Relaxed point defects in Zn2Ge3O8 (P4332)

Each is one defect in a periodic cell, named by the atoms that it adds and removes. Nearby atoms may have rearranged, and its site needn't be the most stable one. Unless it was free, the lattice is the bulk crystal's, which may come from another functional.

One O vacancy (Ge24O63Zn16), loosely relaxed in r2SCAN:
103
Lattice="8.2166 8.2166 0 8.2166 0 -8.2166 0 8.2166 -8.2166" pbc="T T T"
Zn 10.076 10.147 -14.312
Zn 14.398 14.41 -14.312
Ge 7.709 9.323 -13.615
O 13.155 13.154 -13.45
Ge 13.35 11.331 -13.345
O 11.339 11.383 -13.251
Ge 11.263 13.382 -13.331
O 7.198 7.44 -13.199
Zn 16.418 12.34 -12.347
O 11.024 9.396 -11.469
O 13.101 11.169 -11.462
O 11.141 13.179 -11.507
Ge 7.22 7.211 -11.387
O 7.472 9.166 -11.382
Ge 11.289 11.308 -11.278
O 7.31 5.386 -11.169
O 9.139 7.38 -11.174
O 5.348 7.382 -11.131
O 9.326 11.138 -11.147
Ge 9.303 9.167 -10.977
Zn 10.328 6.11 -10.295
Zn 6.187 10.272 -10.283
Zn 10.282 14.416 -10.286
Zn 14.336 10.281 -10.242
O 7.354 3.303 -9.409
O 7.096 7.111 -9.373
O 11.117 11.412 -9.448
Ge 7.16 5.125 -9.286
Ge 5.114 7.222 -9.309
Ge 13.305 7.184 -9.266
O 7.367 11.496 -9.32
Ge 9.243 3.047 -9.231
O 9.135 5.022 -9.152
O 5.337 5.334 -9.185
O 9.188 9.458 -9.199
Ge 7.143 13.32 -9.22
O 3.29 7.103 -9.09
O 11.483 7.07 -9.077
Ge 9.248 11.314 -9.138
O 9.132 13.265 -9.114
O 5.242 9.101 -9.041
O 13.428 9.061 -9.045
Zn 4.149 4.106 -8.251
Zn 4.101 12.299 -8.23
Zn 8.172 8.186 -8.098
O 9.354 3.236 -7.407
O 7.376 5.253 -7.393
O 1.235 7.038 -7.289
O 9.43 6.995 -7.286
O 5.027 7.31 -7.31
O 13.228 7.281 -7.291
O 9.349 11.503 -7.335
O 7.385 13.487 -7.332
Ge 9.192 5.112 -7.163
Ge 3.062 7.219 -7.194
Ge 11.247 7.22 -7.189
Ge 5.101 9.289 -7.214
Ge 13.349 9.267 -7.205
O 7.019 0.915 -7.09
O 5.042 2.883 -7.065
O 2.981 5.249 -7.097
O 11.171 5.234 -7.082
O 11.438 9.035 -7.109
Ge 9.204 13.382 -7.118
O 3.208 9.045 -7.037
O 6.984 9.162 -6.965
O 5.005 11.104 -7.008
Zn 6.167 6.126 -6.153
Zn 10.258 10.237 -6.173
O 5.199 1.145 -5.307
O 4.997 4.88 -5.259
O 9.379 5.017 -5.339
O 1.217 5.05 -5.309
O 3.22 6.959 -5.311
O 11.381 6.985 -5.303
Ge 5.212 3.037 -5.164
O 5.211 9.354 -5.228
O 7.046 2.887 -5.06
Ge 3.121 5.134 -5.113
Ge 7.188 9.251 -5.146
O 3.194 3.174 -5.038
O 9.014 9.351 -4.973
O 6.955 11.134 -4.995
O 7.048 7.355 -4.934
Zn 12.328 8.237 -4.155
Zn 8.186 4.116 -4.102
Zn 4.086 8.173 -4.089
O 4.962 2.927 -3.269
O 3.024 4.941 -3.29
O 2.875 1.18 -3.204
O 7.275 9.127 -3.183
Ge 3.14 3.056 -3.066
Ge 7.173 7.142 -3.116
Ge 9.272 9.208 -3.099
O 1.143 2.974 -2.992
O 9.057 7.387 -2.979
O 7.295 5.322 -2.896
O 5.287 7.28 -2.874
O 0.921 1.23 -1.222
O 2.915 3.182 -1.246
O 7.069 7.069 -1.141
O 5.326 5.294 -0.907
Zn 8.245 8.212 -0.044

One O vacancy (Ge24O63Zn16, charge +1, atomic moments summing to 0.6 μB), relaxed in r2SCAN:
103
Lattice="8.2166 8.2166 0 8.2166 0 -8.2166 0 8.2166 -8.2166" pbc="T T T"
Zn 10.381 10.349 -14.558
Zn 14.377 14.361 -14.354
Ge 7.272 9.256 -13.485
O 13.163 13.142 -13.448
Ge 13.37 11.322 -13.346
O 11.363 11.397 -13.252
Ge 11.279 13.391 -13.323
O 7.141 7.361 -13.178
O 10.999 9.388 -11.521
O 13.099 11.149 -11.471
O 11.144 13.164 -11.506
Ge 7.208 7.15 -11.359
O 7.422 9.154 -11.413
Ge 11.286 11.292 -11.282
O 9.111 7.377 -11.188
O 9.316 11.126 -11.172
O 7.308 5.341 -11.15
O 5.34 7.346 -11.123
Ge 9.282 9.167 -11.013
Zn 10.317 6.124 -10.289
Zn 6.17 10.287 -10.263
Zn 14.346 10.279 -10.26
Zn 10.285 14.406 -10.291
O 11.111 11.383 -9.454
O 7.35 3.285 -9.392
O 7.099 7.09 -9.373
Ge 7.153 5.103 -9.264
Ge 5.112 7.201 -9.301
Ge 13.309 7.184 -9.285
O 7.364 11.498 -9.332
Ge 9.231 3.049 -9.246
O 5.334 5.314 -9.171
O 9.165 9.447 -9.235
Ge 9.239 11.303 -9.151
Ge 7.151 13.325 -9.238
O 9.134 5.02 -9.143
O 3.293 7.083 -9.091
O 11.485 7.081 -9.079
O 13.414 9.071 -9.07
O 9.137 13.253 -9.126
O 5.262 9.082 -9.048
Zn 12.348 12.308 -8.258
Zn 0.039 8.215 -8.247
Zn 8.181 8.177 -8.112
O 9.3 3.238 -7.408
O 7.381 5.256 -7.381
O 7.384 13.474 -7.351
O 1.237 7.03 -7.291
O 9.445 7.007 -7.282
O 5.039 7.296 -7.313
O 13.237 7.29 -7.306
Ge 13.339 9.276 -7.251
O 9.349 11.491 -7.348
Ge 9.195 5.136 -7.162
Ge 3.065 7.191 -7.204
Ge 11.262 7.218 -7.19
Ge 5.142 9.27 -7.224
O 7.012 0.913 -7.082
O 2.977 5.235 -7.095
O 11.177 5.227 -7.086
O 3.251 9.012 -7.085
O 11.466 9.037 -7.065
Ge 9.2 13.372 -7.13
O 5.025 2.878 -7.039
O 7.01 9.161 -6.971
O 4.978 11.087 -7.012
Zn 10.251 10.248 -6.171
Zn 6.178 6.138 -6.147
O 5.303 1.129 -5.267
O 4.979 4.921 -5.251
O 1.207 5.038 -5.318
O 9.399 5.016 -5.344
O 3.198 6.968 -5.319
O 11.408 6.987 -5.306
Ge 5.19 3.105 -5.153
O 5.225 9.345 -5.242
O 7.027 2.929 -5.06
Ge 3.097 5.149 -5.106
Ge 7.208 9.245 -5.148
O 3.206 3.175 -5.034
O 9.031 9.349 -4.97
O 6.968 11.128 -5.01
O 7.069 7.357 -4.937
Zn 8.201 4.131 -4.107
Zn 4.09 8.169 -4.106
Zn 12.326 8.222 -4.126
Zn 8.204 12.327 -4.133
O 4.959 2.94 -3.266
O 3.006 4.946 -3.285
O 2.887 1.186 -3.204
O 7.288 9.129 -3.186
Ge 3.135 3.063 -3.053
Ge 7.182 7.15 -3.118
Ge 9.282 9.2 -3.096
O 1.147 2.969 -2.99
O 9.068 7.383 -2.98
O 7.297 5.329 -2.905
O 5.292 7.287 -2.887
O 0.932 1.228 -1.217
O 2.91 3.182 -1.23
O 7.071 7.079 -1.144
O 5.332 5.3 -0.924
Zn 4.127 4.098 -0.029
